Relaxed structures from a DFT study of SiMe3(OMe) adsorbed on amorphous HfO2 with 6.7 OH per nm²

They can include metastable forms and reference structures, such as a clean host or a free molecule. Learned potentials proposed many of the starting structures, and made any amorphous part.

A slab (C4H26Hf28O64Si), relaxed in r2SCAN+rVV10 with the first 49 atoms held:
123
Lattice="11.0452 0 0 -0.3012 10.8186 0 0 0 34" pbc="T T F"
H 3.936 6.808 5
O 4.146 7.473 5.655
H 0.503 1.544 6.021
H 2.618 3.776 6.006
O 1.034 0.885 6.479
O 1.971 3.436 6.627
H 6.892 8.544 6.691
O 1.544 9.102 6.869
O 9.528 8.735 7.066
Hf 3.057 7.979 7.209
H 4.377 10.627 7.22
O 2.018 6.307 7.3
O 4.565 9.685 7.311
O 6.901 8.257 7.61
Hf -0.088 9.996 7.559
O 10.165 4.413 7.75
Hf 2.333 1.742 7.914
O 4.261 1.958 7.916
Hf 1.026 4.792 7.981
H 6.879 6.044 7.958
O 9.872 0.572 8.287
O 6.962 5.309 8.578
O 7.571 2.533 8.751
Hf 8.725 8.243 8.782
O 1.72 0.124 8.932
Hf 5.617 9.168 9.042
O 1.548 3.061 9.13
Hf 8.717 4.309 9.109
O 3.958 7.954 9.117
Hf 5.618 2.347 9.356
O 9.403 6.454 9.389
O 10.53 9.066 9.431
O 5.564 0.263 9.567
Hf 8.797 1.012 9.78
O 7.66 9.826 9.836
O 0.983 5.385 9.872
O 5.046 4.194 9.951
O 6.887 7.56 9.973
O 9.74 2.813 10.215
Hf 6.206 5.764 10.69
O 1.466 8.172 10.661
Hf 0.733 10.249 10.7
Hf -0.152 6.857 10.828
Hf 0.517 3.438 10.92
O 7.726 4.499 10.956
O 4.279 2.079 11.061
O 6.846 1.814 11.203
Hf 3.387 7.977 11.179
O 5.192 9.052 11.168
O 9.964 0.162 11.248
O 0.986 1.48 11.341
O 4.174 6.112 11.331
O 2.796 10.163 11.541
Hf 5.176 0.3 11.642
O 10.295 5.038 11.588
Hf 4.024 4 11.764
O 9.396 8.088 11.794
Hf 7.37 8.721 11.764
O 2.086 3.875 12.165
O 6.724 6.894 12.47
O 6.682 10.468 12.548
Hf 7.477 3.115 12.606
O 5.77 4.234 12.611
O 0.451 9.893 12.719
O 0.388 6.865 12.918
Hf 10.775 1.059 12.975
O -0.083 3.155 13.224
O 3.012 8.108 13.249
O 8.85 1.717 13.255
O 4.38 0.195 13.507
Hf 10.221 5.151 13.571
Hf 10.146 8.579 13.74
Hf 2.236 10.077 13.745
O 8.276 4.699 13.787
H 5.807 4.827 13.935
O 7.941 8.755 13.863
O 3.199 5.206 14.021
O 1.545 1.227 14.083
O 6.556 1.877 14.129
Hf 7.933 0.151 14.245
Hf 1.854 3.318 14.159
O 3.889 2.863 14.308
Hf 7.408 6.682 14.365
Hf 1.922 6.8 14.38
O 9.655 10.499 14.35
O 9.448 6.823 14.624
O 0.736 5.044 14.823
O 5.894 5.264 14.858
O 0.977 8.609 14.868
Hf 4.912 1.3 15.087
O 6.071 10.563 15.619
H 9.643 2.997 15.721
O 3.077 10.661 15.7
H 7.867 3.093 15.759
Hf 4.176 4.655 15.793
H 5.931 9.616 15.807
O 6.569 7.622 15.933
O 8.648 1.246 16.239
O 2.951 6.443 16.179
C 8.742 2.681 16.255
O 2.329 3.591 16.252
H 2.462 10.713 16.437
H 5.991 7.099 16.51
H 0.618 0.944 16.556
O 5.022 2.778 16.623
H 1.663 4.194 16.602
H 8.223 9.039 16.746
H 10.003 9.111 16.652
H 3.166 6.908 16.991
C 9.127 9.428 17.223
H 8.789 3.048 17.283
Si 9.455 0.441 17.502
C 0.161 1.068 17.544
H 5.27 2.764 17.548
O 4.91 5.509 17.491
H 0.25 2.12 17.823
H 5.678 5.166 17.95
H 9.186 8.937 18.201
H 0.744 0.489 18.265
H 7.493 0.473 18.986
C 8.515 0.853 19.061
H 8.467 1.922 19.274
H 8.982 0.371 19.924

A slab (C4H26Hf28O64Si), relaxed in r2SCAN+rVV10 with the first 49 atoms held:
123
Lattice="11.0452 0 0 -0.3012 10.8186 0 0 0 34" pbc="T T F"
H 3.936 6.808 5
O 4.146 7.473 5.655
H 0.503 1.544 6.021
H 2.618 3.776 6.006
O 1.034 0.885 6.479
O 1.971 3.436 6.627
H 6.892 8.544 6.691
O 1.544 9.102 6.869
O 9.528 8.735 7.066
Hf 3.057 7.979 7.209
H 4.377 10.627 7.22
O 2.018 6.307 7.3
O 4.565 9.685 7.311
O 6.901 8.257 7.61
Hf -0.088 9.996 7.559
O 10.165 4.413 7.75
Hf 2.333 1.742 7.914
O 4.261 1.958 7.916
Hf 1.026 4.792 7.981
H 6.879 6.044 7.958
O 9.872 0.572 8.287
O 6.962 5.309 8.578
O 7.571 2.533 8.751
Hf 8.725 8.243 8.782
O 1.72 0.124 8.932
Hf 5.617 9.168 9.042
O 1.548 3.061 9.13
Hf 8.717 4.309 9.109
O 3.958 7.954 9.117
Hf 5.618 2.347 9.356
O 9.403 6.454 9.389
O 10.53 9.066 9.431
O 5.564 0.263 9.567
Hf 8.797 1.012 9.78
O 7.66 9.826 9.836
O 0.983 5.385 9.872
O 5.046 4.194 9.951
O 6.887 7.56 9.973
O 9.74 2.813 10.215
Hf 6.206 5.764 10.69
O 1.466 8.172 10.661
Hf 0.733 10.249 10.7
Hf -0.152 6.857 10.828
Hf 0.517 3.438 10.92
O 7.726 4.499 10.956
O 4.279 2.079 11.061
O 6.846 1.814 11.203
Hf 3.387 7.977 11.179
O 5.192 9.052 11.168
O 9.964 0.162 11.248
O 0.985 1.479 11.34
O 4.174 6.112 11.332
O 2.796 10.163 11.541
Hf 5.177 0.301 11.642
O 10.295 5.038 11.588
Hf 4.025 4 11.764
O 9.396 8.088 11.794
Hf 7.371 8.721 11.765
O 2.086 3.876 12.165
O 6.724 6.894 12.47
O 6.682 10.468 12.549
Hf 7.478 3.114 12.608
O 5.77 4.233 12.611
O 0.451 9.892 12.719
O 0.388 6.865 12.918
Hf 10.775 1.058 12.974
O -0.083 3.154 13.223
O 3.012 8.109 13.249
O 8.85 1.716 13.256
O 4.381 0.196 13.507
Hf 10.221 5.151 13.571
Hf 10.146 8.579 13.74
Hf 2.237 10.078 13.744
O 8.276 4.697 13.788
H 5.807 4.825 13.935
O 7.941 8.755 13.863
O 3.199 5.207 14.02
O 1.546 1.227 14.079
O 6.558 1.878 14.132
Hf 7.933 0.15 14.247
Hf 1.855 3.319 14.158
O 3.889 2.863 14.307
Hf 7.407 6.682 14.365
Hf 1.922 6.801 14.38
O 9.656 10.498 14.351
O 9.447 6.822 14.624
O 0.736 5.044 14.822
O 5.894 5.262 14.858
O 0.977 8.609 14.868
Hf 4.912 1.301 15.087
O 6.069 10.564 15.618
H 9.657 2.982 15.723
O 3.077 10.663 15.699
H 7.882 3.085 15.773
Hf 4.175 4.656 15.793
H 5.928 9.617 15.807
O 6.562 7.622 15.929
O 8.658 1.235 16.249
O 2.949 6.444 16.179
C 8.759 2.669 16.263
O 2.328 3.594 16.252
H 2.459 10.722 16.434
H 0.638 0.849 16.453
H 5.985 7.099 16.507
O 5.019 2.778 16.624
H 1.662 4.2 16.598
H 8.19 9.042 16.748
H 9.969 9.055 16.656
H 3.165 6.908 16.991
C 9.104 9.407 17.223
H 8.815 3.036 17.291
Si 9.498 0.42 17.484
C 0.222 0.994 17.455
H 5.27 2.764 17.548
O 4.91 5.511 17.489
H 0.357 2.043 17.726
H 5.68 5.17 17.948
H 0.81 0.398 18.16
H 9.147 8.922 18.204
H 7.603 0.544 19.057
C 8.645 0.873 19.082
H 8.662 1.942 19.301
H 9.13 0.365 19.92

A slab (C4H26Hf28O64Si), relaxed in r2SCAN+rVV10 with the first 49 atoms held:
123
Lattice="11.0452 0 0 -0.3012 10.8186 0 0 0 34" pbc="T T F"
H 3.936 6.808 5
O 4.146 7.473 5.655
H 0.503 1.544 6.021
H 2.618 3.776 6.006
O 1.034 0.885 6.479
O 1.971 3.436 6.627
H 6.892 8.544 6.691
O 1.544 9.102 6.869
O 9.528 8.735 7.066
Hf 3.057 7.979 7.209
H 4.377 10.627 7.22
O 2.018 6.307 7.3
O 4.565 9.685 7.311
O 6.901 8.257 7.61
Hf -0.088 9.996 7.559
O 10.165 4.413 7.75
Hf 2.333 1.742 7.914
O 4.261 1.958 7.916
Hf 1.026 4.792 7.981
H 6.879 6.044 7.958
O 9.872 0.572 8.287
O 6.962 5.309 8.578
O 7.571 2.533 8.751
Hf 8.725 8.243 8.782
O 1.72 0.124 8.932
Hf 5.617 9.168 9.042
O 1.548 3.061 9.13
Hf 8.717 4.309 9.109
O 3.958 7.954 9.117
Hf 5.618 2.347 9.356
O 9.403 6.454 9.389
O 10.53 9.066 9.431
O 5.564 0.263 9.567
Hf 8.797 1.012 9.78
O 7.66 9.826 9.836
O 0.983 5.385 9.872
O 5.046 4.194 9.951
O 6.887 7.56 9.973
O 9.74 2.813 10.215
Hf 6.206 5.764 10.69
O 1.466 8.172 10.661
Hf 0.733 10.249 10.7
Hf -0.152 6.857 10.828
Hf 0.517 3.438 10.92
O 7.726 4.499 10.956
O 4.279 2.079 11.061
O 6.846 1.814 11.203
Hf 3.387 7.977 11.179
O 5.192 9.052 11.168
O 9.964 0.162 11.248
O 0.985 1.479 11.34
O 4.174 6.112 11.332
O 2.796 10.163 11.541
Hf 5.177 0.301 11.642
O 10.295 5.038 11.588
Hf 4.025 4 11.764
O 9.396 8.088 11.793
Hf 7.371 8.721 11.765
O 2.086 3.875 12.165
O 6.725 6.893 12.47
O 6.683 10.468 12.549
Hf 7.478 3.114 12.608
O 5.77 4.233 12.611
O 0.451 9.892 12.719
O 0.388 6.865 12.918
Hf 10.775 1.058 12.974
O -0.083 3.154 13.223
O 3.012 8.108 13.248
O 8.85 1.716 13.257
O 4.381 0.196 13.507
Hf 10.221 5.151 13.571
Hf 10.146 8.578 13.74
Hf 2.238 10.078 13.743
O 8.276 4.697 13.789
H 5.807 4.825 13.936
O 7.941 8.755 13.863
O 3.199 5.206 14.02
O 1.546 1.226 14.079
O 6.559 1.877 14.133
Hf 7.934 0.149 14.247
Hf 1.855 3.319 14.158
O 3.889 2.863 14.309
Hf 7.406 6.682 14.366
Hf 1.922 6.801 14.38
O 9.656 10.498 14.352
O 9.447 6.822 14.624
O 0.736 5.044 14.822
O 5.894 5.262 14.858
O 0.977 8.609 14.868
Hf 4.913 1.301 15.088
O 6.069 10.563 15.618
H 9.668 2.97 15.712
O 3.077 10.662 15.699
H 7.894 3.085 15.777
Hf 4.175 4.656 15.794
H 5.928 9.616 15.806
O 6.559 7.624 15.927
O 2.949 6.443 16.179
O 8.66 1.232 16.253
C 8.772 2.665 16.261
O 2.327 3.594 16.252
H 0.64 0.814 16.436
H 2.459 10.721 16.433
H 5.982 7.101 16.505
O 5.019 2.778 16.624
H 1.662 4.202 16.596
H 9.952 9.04 16.659
H 8.173 9.044 16.759
H 3.164 6.908 16.991
C 9.093 9.401 17.23
H 8.84 3.036 17.287
C 0.232 0.971 17.441
Si 9.503 0.415 17.484
H 5.277 2.765 17.547
O 4.91 5.511 17.489
H 0.381 2.02 17.703
H 5.68 5.17 17.948
H 0.817 0.373 18.147
H 9.135 8.919 18.212
H 7.624 0.559 19.076
C 8.668 0.88 19.089
H 8.694 1.95 19.304
H 9.158 0.372 19.924

A slab (C4H26Hf28O64Si), relaxed in r2SCAN+rVV10 with the first 49 atoms held:
123
Lattice="11.0452 0 0 -0.3012 10.8186 0 0 0 34" pbc="T T F"
H 3.936 6.808 5
O 4.146 7.473 5.655
H 0.503 1.544 6.021
H 2.618 3.776 6.006
O 1.034 0.885 6.479
O 1.971 3.436 6.627
H 6.892 8.544 6.691
O 1.544 9.102 6.869
O 9.528 8.735 7.066
Hf 3.057 7.979 7.209
H 4.377 10.627 7.22
O 2.018 6.307 7.3
O 4.565 9.685 7.311
O 6.901 8.257 7.61
Hf -0.088 9.996 7.559
O 10.165 4.413 7.75
Hf 2.333 1.742 7.914
O 4.261 1.958 7.916
Hf 1.026 4.792 7.981
H 6.879 6.044 7.958
O 9.872 0.572 8.287
O 6.962 5.309 8.578
O 7.571 2.533 8.751
Hf 8.725 8.243 8.782
O 1.72 0.124 8.932
Hf 5.617 9.168 9.042
O 1.548 3.061 9.13
Hf 8.717 4.309 9.109
O 3.958 7.954 9.117
Hf 5.618 2.347 9.356
O 9.403 6.454 9.389
O 10.53 9.066 9.431
O 5.564 0.263 9.567
Hf 8.797 1.012 9.78
O 7.66 9.826 9.836
O 0.983 5.385 9.872
O 5.046 4.194 9.951
O 6.887 7.56 9.973
O 9.74 2.813 10.215
Hf 6.206 5.764 10.69
O 1.466 8.172 10.661
Hf 0.733 10.249 10.7
Hf -0.152 6.857 10.828
Hf 0.517 3.438 10.92
O 7.726 4.499 10.956
O 4.279 2.079 11.061
O 6.846 1.814 11.203
Hf 3.387 7.977 11.179
O 5.192 9.052 11.168
O 9.96 0.161 11.251
O 0.982 1.479 11.338
O 4.174 6.112 11.331
O 2.795 10.164 11.542
Hf 5.179 0.301 11.642
O 10.295 5.038 11.589
Hf 4.025 4 11.764
O 9.395 8.088 11.793
Hf 7.372 8.722 11.765
O 2.086 3.874 12.163
O 6.722 6.895 12.47
Hf 7.479 3.113 12.608
O 5.77 4.231 12.61
O 6.685 10.469 12.551
O 0.449 9.894 12.719
O 0.385 6.867 12.919
Hf 10.775 1.056 12.976
O -0.084 3.155 13.222
O 3.012 8.107 13.248
O 8.851 1.716 13.262
O 4.386 0.193 13.507
Hf 10.22 5.153 13.572
Hf 10.148 8.578 13.739
Hf 2.24 10.08 13.742
O 8.274 4.7 13.785
H 5.809 4.815 13.939
O 7.942 8.756 13.863
O 3.198 5.205 14.021
O 1.549 1.227 14.07
O 6.559 1.879 14.133
Hf 7.932 0.151 14.25
Hf 1.854 3.317 14.156
O 3.888 2.861 14.31
Hf 7.4 6.682 14.364
Hf 1.923 6.802 14.381
O 9.654 10.495 14.365
O 9.443 6.825 14.63
O 0.735 5.045 14.82
O 5.895 5.252 14.862
O 0.977 8.611 14.864
Hf 4.913 1.299 15.09
O 6.071 10.562 15.617
H 9.712 2.966 15.704
H 7.941 3.118 15.723
O 3.071 10.672 15.699
Hf 4.173 4.652 15.794
H 5.944 9.611 15.801
O 6.528 7.626 15.905
C 8.798 2.698 16.243
O 2.945 6.439 16.18
O 8.653 1.269 16.283
O 2.318 3.589 16.254
H 0.546 0.03 16.367
H 2.434 10.764 16.414
H 5.952 7.101 16.483
O 5.012 2.774 16.627
H 1.657 4.204 16.594
H 8.773 8.999 16.558
H 3.16 6.906 16.991
H 0.632 1.616 17.152
C 0.273 0.589 17.265
H 8.847 3.103 17.256
Si 9.482 0.455 17.522
O 4.907 5.507 17.489
C 8.625 9.51 17.51
H 5.262 2.765 17.551
H 7.57 9.402 17.764
H 5.684 5.175 17.941
H 0.788 0.15 18.126
H 9.21 8.962 18.255
C 8.984 1.245 19.142
H 7.898 1.342 19.215
H 9.43 2.227 19.307
H 9.309 0.602 19.964

A slab (C4H26Hf28O64Si), relaxed in r2SCAN+rVV10 with the first 49 atoms held:
123
Lattice="11.0452 0 0 -0.3012 10.8186 0 0 0 34" pbc="T T F"
H 3.936 6.808 5
O 4.146 7.473 5.655
H 0.503 1.544 6.021
H 2.618 3.776 6.006
O 1.034 0.885 6.479
O 1.971 3.436 6.627
H 6.892 8.544 6.691
O 1.544 9.102 6.869
O 9.528 8.735 7.066
Hf 3.057 7.979 7.209
H 4.377 10.627 7.22
O 2.018 6.307 7.3
O 4.565 9.685 7.311
O 6.901 8.257 7.61
Hf -0.088 9.996 7.559
O 10.165 4.413 7.75
Hf 2.333 1.742 7.914
O 4.261 1.958 7.916
Hf 1.026 4.792 7.981
H 6.879 6.044 7.958
O 9.872 0.572 8.287
O 6.962 5.309 8.578
O 7.571 2.533 8.751
Hf 8.725 8.243 8.782
O 1.72 0.124 8.932
Hf 5.617 9.168 9.042
O 1.548 3.061 9.13
Hf 8.717 4.309 9.109
O 3.958 7.954 9.117
Hf 5.618 2.347 9.356
O 9.403 6.454 9.389
O 10.53 9.066 9.431
O 5.564 0.263 9.567
Hf 8.797 1.012 9.78
O 7.66 9.826 9.836
O 0.983 5.385 9.872
O 5.046 4.194 9.951
O 6.887 7.56 9.973
O 9.74 2.813 10.215
Hf 6.206 5.764 10.69
O 1.466 8.172 10.661
Hf 0.733 10.249 10.7
Hf -0.152 6.857 10.828
Hf 0.517 3.438 10.92
O 7.726 4.499 10.956
O 4.279 2.079 11.061
O 6.846 1.814 11.203
Hf 3.387 7.977 11.179
O 5.192 9.052 11.168
O 9.971 0.159 11.252
O 0.987 1.481 11.341
O 4.175 6.114 11.331
Hf 5.155 0.299 11.636
O 10.296 5.038 11.595
O 2.799 10.177 11.55
Hf 7.385 8.699 11.746
Hf 4.027 4 11.773
O 9.409 8.093 11.791
O 2.086 3.881 12.158
O 6.743 6.885 12.471
O 6.691 10.459 12.494
Hf 7.485 3.13 12.601
O 5.777 4.25 12.609
O 0.457 9.905 12.729
O 0.396 6.868 12.919
Hf 10.793 1.062 12.985
O 8.86 1.718 13.224
O -0.073 3.155 13.232
O 3.019 8.11 13.243
O 4.438 0.15 13.531
Hf 10.226 5.153 13.581
Hf 10.163 8.597 13.749
O 8.286 4.691 13.813
O 7.945 8.767 13.837
Hf 2.255 10.088 13.76
H 5.799 4.88 13.919
O 3.197 5.198 14.018
Hf 7.92 0.138 14.145
O 1.569 1.226 14.075
O 6.577 1.875 14.098
Hf 1.862 3.329 14.156
O 3.894 2.852 14.265
Hf 7.421 6.708 14.383
Hf 1.935 6.802 14.377
O 9.634 10.52 14.386
O 9.463 6.842 14.618
O 0.74 5.046 14.835
O 5.879 5.324 14.839
O 0.995 8.621 14.862
Hf 4.932 1.343 15.085
H 8.527 2.378 15.721
O 3.117 10.697 15.711
O 6.242 10.699 15.71
Hf 4.197 4.665 15.806
O 6.617 7.683 15.941
H 6.133 9.761 15.964
O 2.359 3.574 16.244
O 2.968 6.46 16.168
H 10.186 2.304 16.325
H 2.506 10.768 16.449
H 6.065 7.165 16.547
C 9.139 2.147 16.6
O 5.089 2.828 16.578
H 1.697 4.166 16.62
H 7.611 4.999 16.626
H 9.033 1.09 16.863
H 9.323 5.378 16.896
H 3.169 6.915 16.99
H 5.779 2.898 17.267
C 8.412 5.006 17.373
O 4.905 5.508 17.504
Si 8.61 3.272 17.989
H 5.518 5.042 18.078
H 8.132 5.712 18.157
H 7.061 0.754 18.453
O 7.061 2.843 18.473
C 6.805 1.591 19.111
H 10.762 3.498 19.159
H 5.741 1.542 19.34
C 9.772 3.127 19.437
H 9.898 2.091 19.761
H 7.37 1.507 20.043
H 9.426 3.712 20.291
